Relaxed crystal structures

Ac3N2 (R-3m), relaxed in r2SCAN+rVV10:
{"group": "R-3m", "cell": {"a": 3.844, "c": 30.268}, "sites": [["Ac", "3a", 0, 0, 0], ["Ac", "6c", 0, 0, 0.2319], ["N", "6c", 0, 0, 0.3903]]}

La3N2 (Fddd), relaxed in r2SCAN+rVV10:
{"group": "Fddd", "origin": 2, "cell": {"a": 10.7, "b": 7.473, "c": 22.281}, "sites": [["La", "16f", 0.125, 0.3612, 0.125], ["La", "32h", 0.362, 0.1325, 0.0459], ["N", "16g", 0.125, 0.125, 0.0443], ["N", "16g", 0.125, 0.125, 0.3716]]}

Ac10N9H (P4/m), relaxed in r2SCAN+rVV10:
{"group": "P4/m", "cell": {"a": 8.704, "c": 5.488}, "sites": [["H", "1a", 0, 0, 0], ["N", "4j", 0.192, 0.4115, 0], ["Ac", "1c", 0.5, 0.5, 0], ["Ac", "4j", 0.3121, 0.1043, 0], ["Ac", "1b", 0, 0, 0.5], ["Ac", "4k", 0.201, 0.3972, 0.5], ["N", "1d", 0.5, 0.5, 0.5], ["N", "4k", 0.2901, 0.0992, 0.5]]}

Ba2Ac3O2N2H (I4/mmm), relaxed in r2SCAN+rVV10:
{"group": "I4/mmm", "cell": {"a": 3.915, "c": 27.094}, "sites": [["Ac", "2a", 0, 0, 0], ["H", "2b", 0, 0, 0.5], ["N", "4e", 0, 0, 0.0955], ["Ba", "4e", 0, 0, 0.2008], ["O", "4e", 0, 0, 0.307], ["Ac", "4e", 0, 0, 0.3983]]}

Ca2Y3O2N2H (I4/mmm), relaxed in r2SCAN+rVV10:
{"group": "I4/mmm", "cell": {"a": 3.456, "c": 23.905}, "sites": [["Y", "2a", 0, 0, 0], ["H", "2b", 0, 0, 0.5], ["N", "4e", 0, 0, 0.0987], ["Ca", "4e", 0, 0, 0.2009], ["O", "4e", 0, 0, 0.3009], ["Y", "4e", 0, 0, 0.3978]]}

Ba2Ac3O2N3 (I4/mmm), no spin, relaxed in r2SCAN+rVV10:
{"group": "I4/mmm", "cell": {"a": 3.895, "c": 27.671}, "sites": [["Ac", "2a", 0, 0, 0], ["N", "2b", 0, 0, 0.5], ["N", "4e", 0, 0, 0.098], ["Ba", "4e", 0, 0, 0.1998], ["O", "4e", 0, 0, 0.3051], ["Ac", "4e", 0, 0, 0.4006]]}

BaAc9ON8H (P4/mmm), relaxed in r2SCAN+rVV10:
{"group": "P4/mmm", "cell": {"a": 3.88, "c": 27.675}, "sites": [["Ac", "1a", 0, 0, 0], ["H", "1c", 0.5, 0.5, 0], ["N", "2g", 0, 0, 0.0925], ["Ac", "2h", 0.5, 0.5, 0.1023], ["Ac", "2g", 0, 0, 0.203], ["N", "2h", 0.5, 0.5, 0.1927], ["N", "2g", 0, 0, 0.2974], ["Ac", "2h", 0.5, 0.5, 0.3029], ["Ac", "2g", 0, 0, 0.4018], ["N", "2h", 0.5, 0.5, 0.3953], ["O", "1b", 0, 0, 0.5], ["Ba", "1d", 0.5, 0.5, 0.5]]}

BaAc9ON8H (P4/m), relaxed in r2SCAN:
{"group": "P4/m", "cell": {"a": 8.752, "c": 5.492}, "sites": [["H", "1a", 0, 0, 0], ["N", "4j", 0.1997, 0.41, 0], ["Ac", "1c", 0.5, 0.5, 0], ["Ac", "4j", 0.3129, 0.1063, 0], ["Ba", "1b", 0, 0, 0.5], ["Ac", "4k", 0.1952, 0.3962, 0.5], ["O", "1d", 0.5, 0.5, 0.5], ["N", "4k", 0.3164, 0.0987, 0.5]]}

Ac2C2N (C2/m), relaxed in r2SCAN+rVV10:
{"group": "C2/m", "cell": {"a": 7.282, "b": 3.924, "c": 7.634, "beta": 115.39}, "sites": [["Ac", "4i", 0.7522, 0, 0.2792], ["C", "4i", 0.9543, 0, 0.0553], ["N", "2d", 0, 0.5, 0.5]]}

Ac2C2N (I41/amd), relaxed in r2SCAN+rVV10:
{"group": "I4_1/amd", "origin": 1, "cell": {"a": 5.612, "c": 12.383}, "sites": [["N", "4a", 0, 0, 0], ["Ac", "8e", 0, 0, 0.2292], ["C", "8e", 0, 0, 0.4481]]}

Ac2C2N (C2/m), relaxed in r2SCAN:
{"group": "C2/m", "cell": {"a": 7.316, "b": 3.933, "c": 7.673, "beta": 115.43}, "sites": [["Ac", "4i", 0.7543, 0, 0.2788], ["C", "4i", 0.9553, 0, 0.0557], ["N", "2d", 0, 0.5, 0.5]]}

Ac2C2N (C2/m), relaxed in r2SCAN+rVV10:
{"group": "C2/m", "cell": {"a": 7.164, "b": 3.982, "c": 7.156, "beta": 103.45}, "sites": [["Ac", "4i", 0.7898, 0, 0.2829], ["C", "4i", 0.0778, 0, 0.0661], ["N", "2d", 0, 0.5, 0.5]]}

Ac2C2N (P4/nmm), relaxed in r2SCAN+rVV10:
{"group": "P4/nmm", "origin": 2, "cell": {"a": 3.986, "c": 12.505}, "sites": [["Ac", "2c", 0.25, 0.25, 0.8951], ["N", "2c", 0.25, 0.25, 0.1067], ["Ac", "2c", 0.25, 0.25, 0.3595], ["C", "2c", 0.25, 0.25, 0.5724], ["C", "2c", 0.25, 0.25, 0.6754]]}

La2C2N (C2/m), relaxed in r2SCAN:
{"group": "C2/m", "cell": {"a": 7.031, "b": 3.787, "c": 7.396, "beta": 115.56}, "sites": [["La", "4i", 0.7531, 0, 0.2809], ["C", "4i", 0.9542, 0, 0.0581], ["N", "2d", 0, 0.5, 0.5]]}

Ac2C2N (I41/amd), relaxed in r2SCAN+rVV10:
{"group": "I4_1/amd", "origin": 2, "cell": {"a": 7.893, "c": 12.682}, "sites": [["N", "8c", 0, 0, 0], ["Ac", "16h", 0, 0.5163, 0.2387], ["C", "16h", 0, 0.5057, 0.4497]]}

La3Th2N4H (Immm), relaxed in r2SCAN:
{"group": "Immm", "cell": {"a": 3.681, "b": 18.723, "c": 5.199}, "sites": [["H", "2a", 0, 0, 0], ["N", "4g", 0, 0.3906, 0], ["N", "4g", 0, 0.2061, 0], ["La", "2c", 0.5, 0.5, 0], ["La", "4h", 0, 0.3949, 0.5], ["Th", "4h", 0, 0.1985, 0.5]]}

Ba2Ac6N7 (R-3m), relaxed in r2SCAN:
{"group": "R-3m", "cell": {"a": 3.919, "c": 80.984}, "sites": [["N", "3a", 0, 0, 0], ["Ac", "6c", 0, 0, 0.3138], ["N", "6c", 0, 0, 0.3731], ["Ac", "6c", 0, 0, 0.0587], ["N", "6c", 0, 0, 0.2539], ["Ac", "6c", 0, 0, 0.4314], ["N", "6c", 0, 0, 0.1186], ["Ba", "6c", 0, 0, 0.1969]]}

La2C2N (C2/m), relaxed in r2SCAN+rVV10:
{"group": "C2/m", "cell": {"a": 6.99, "b": 3.78, "c": 7.371, "beta": 115.63}, "sites": [["La", "4i", 0.2491, 0, 0.719], ["C", "4i", 0.047, 0, 0.9425], ["N", "2d", 0, 0.5, 0.5]]}
